Relaxed structures: Fm-3m Ag(100) on R-3m Ca2PI(10-14)

9 cells of Ag(100) on 2 of Ca2PI(10-14), with [01-1] along [1-210]; the film is strained by +2.6% and −0.9% in the plane and −1.1% along its normal. The learned potential PET-MAD placed the film on the substrate, for up to three pairs of terminations. DFT then relaxed up to 6 Å on each side of the interface, with the rest of the substrate held and the rest of the film rigid, and the same atoms of each slab alone.

The interface (Ag54Ca24I12P12), relaxed in r2SCAN+rVV10:
102
Lattice="8.578 0 0 0 8.8878 0 0 0 43.2" pbc="T T F"
I 2.144 3.005 7.482
I 6.433 3.005 7.482
Ca 0 5.642 7.529
Ca 4.289 5.642 7.529
P 2.145 7.388 7.617
P 6.434 7.388 7.617
Ca 0 0.368 7.84
Ca 4.29 0.368 7.84
Ca 2.144 7.644 10.441
Ca 6.433 7.644 10.441
P 0 0.621 10.671
P 4.289 0.621 10.671
I 4.288 5.045 10.7
I 8.577 5.045 10.7
Ca 2.145 2.474 10.876
Ca 6.434 2.474 10.876
Ca 0 0.82 13.494
Ca 4.289 0.82 13.494
P 2.145 2.679 13.738
P 6.434 2.679 13.738
I 2.145 7.122 13.738
I 6.434 7.122 13.738
Ca 0 4.537 13.983
Ca 4.289 4.537 13.983
Ca 2.145 2.89 16.579
Ca 6.434 2.89 16.579
I 0 0.304 16.823
I 4.289 0.304 16.823
P 0 4.748 16.823
P 4.289 4.748 16.823
Ca 2.145 6.607 17.067
Ca 6.434 6.607 17.067
Ca 8.577 4.959 19.641
Ca 4.288 4.952 19.655
I 2.154 2.317 19.861
I 6.42 2.317 19.861
P 2.148 6.816 19.917
P 6.426 6.816 19.916
Ca 8.576 8.647 20.105
Ca 4.287 8.639 20.213
I 4.286 4.383 22.808
I 8.575 4.379 22.767
Ca 2.111 6.958 22.803
Ca 6.461 6.958 22.802
P 8.575 0.007 22.892
Ca 2.113 1.841 23.116
Ca 6.458 1.841 23.115
P 4.285 8.858 23.149
Ag 8.572 8.782 25.416
Ag 2.888 8.753 25.516
Ag 5.678 8.752 25.515
Ag 8.568 2.852 25.743
Ag 8.565 5.839 25.686
Ag 2.843 5.799 25.78
Ag 5.71 5.799 25.777
Ag 2.855 2.885 25.873
Ag 5.704 2.883 25.872
Ag 1.41 1.292 27.628
Ag 7.15 1.29 27.628
Ag 1.41 7.359 27.61
Ag 7.145 7.357 27.61
Ag 4.28 1.3 27.698
Ag 1.392 4.363 27.741
Ag 7.163 4.364 27.74
Ag 4.278 7.332 27.684
Ag 4.279 4.369 27.793
Ag 2.837 2.829 29.713
Ag 5.721 2.829 29.712
Ag 8.568 2.815 29.703
Ag 2.832 5.85 29.729
Ag 5.723 5.849 29.729
Ag 8.567 5.865 29.714
Ag 2.837 8.773 29.721
Ag 5.721 8.772 29.72
Ag 8.568 8.773 29.706
Ag 1.419 1.373 31.767
Ag 4.279 1.373 31.767
Ag 7.138 1.373 31.767
Ag 1.419 4.336 31.767
Ag 4.279 4.336 31.767
Ag 7.138 4.336 31.767
Ag 1.419 7.299 31.767
Ag 4.279 7.299 31.767
Ag 7.138 7.299 31.767
Ag 2.846 2.853 33.792
Ag 5.705 2.853 33.792
Ag 8.564 2.853 33.792
Ag 2.846 5.816 33.792
Ag 5.705 5.816 33.792
Ag 8.564 5.816 33.792
Ag 2.846 8.778 33.792
Ag 5.705 8.778 33.792
Ag 8.564 8.778 33.792
Ag 1.415 1.374 35.773
Ag 4.274 1.374 35.773
Ag 7.134 1.374 35.773
Ag 1.415 4.336 35.773
Ag 4.274 4.336 35.773
Ag 7.134 4.336 35.773
Ag 1.415 7.299 35.773
Ag 4.274 7.299 35.773
Ag 7.134 7.299 35.773

The strained slab of Fm-3m Ag(100) alone (Ag54), relaxed in r2SCAN+rVV10:
54
Lattice="8.578 0 0 0 8.8878 0 0 0 23.04" pbc="T T F"
Ag 2.848 2.851 6.501
Ag 5.707 2.851 6.501
Ag 8.566 2.851 6.501
Ag 2.848 5.814 6.501
Ag 5.707 5.814 6.501
Ag 8.566 5.814 6.501
Ag 2.848 8.777 6.501
Ag 5.707 8.777 6.501
Ag 8.566 8.777 6.501
Ag 1.419 1.37 8.467
Ag 4.278 1.37 8.467
Ag 7.137 1.37 8.467
Ag 1.419 4.332 8.467
Ag 4.278 4.332 8.467
Ag 7.137 4.332 8.467
Ag 1.419 7.295 8.467
Ag 4.278 7.295 8.467
Ag 7.137 7.295 8.467
Ag 2.849 2.851 10.484
Ag 5.708 2.851 10.484
Ag 8.568 2.851 10.484
Ag 2.849 5.813 10.484
Ag 5.708 5.813 10.484
Ag 8.568 5.813 10.484
Ag 2.849 8.776 10.484
Ag 5.708 8.776 10.484
Ag 8.568 8.776 10.484
Ag 1.42 1.369 12.528
Ag 4.28 1.369 12.528
Ag 7.139 1.369 12.528
Ag 1.42 4.332 12.528
Ag 4.28 4.332 12.528
Ag 7.139 4.332 12.528
Ag 1.42 7.295 12.528
Ag 4.28 7.295 12.528
Ag 7.139 7.295 12.528
Ag 2.847 2.849 14.554
Ag 5.706 2.849 14.554
Ag 8.565 2.849 14.554
Ag 2.847 5.812 14.554
Ag 5.706 5.812 14.554
Ag 8.565 5.812 14.554
Ag 2.847 8.774 14.554
Ag 5.706 8.774 14.554
Ag 8.565 8.774 14.554
Ag 1.416 1.37 16.535
Ag 4.275 1.37 16.535
Ag 7.135 1.37 16.535
Ag 1.416 4.332 16.535
Ag 4.275 4.332 16.535
Ag 7.135 4.332 16.535
Ag 1.416 7.295 16.535
Ag 4.275 7.295 16.535
Ag 7.135 7.295 16.535
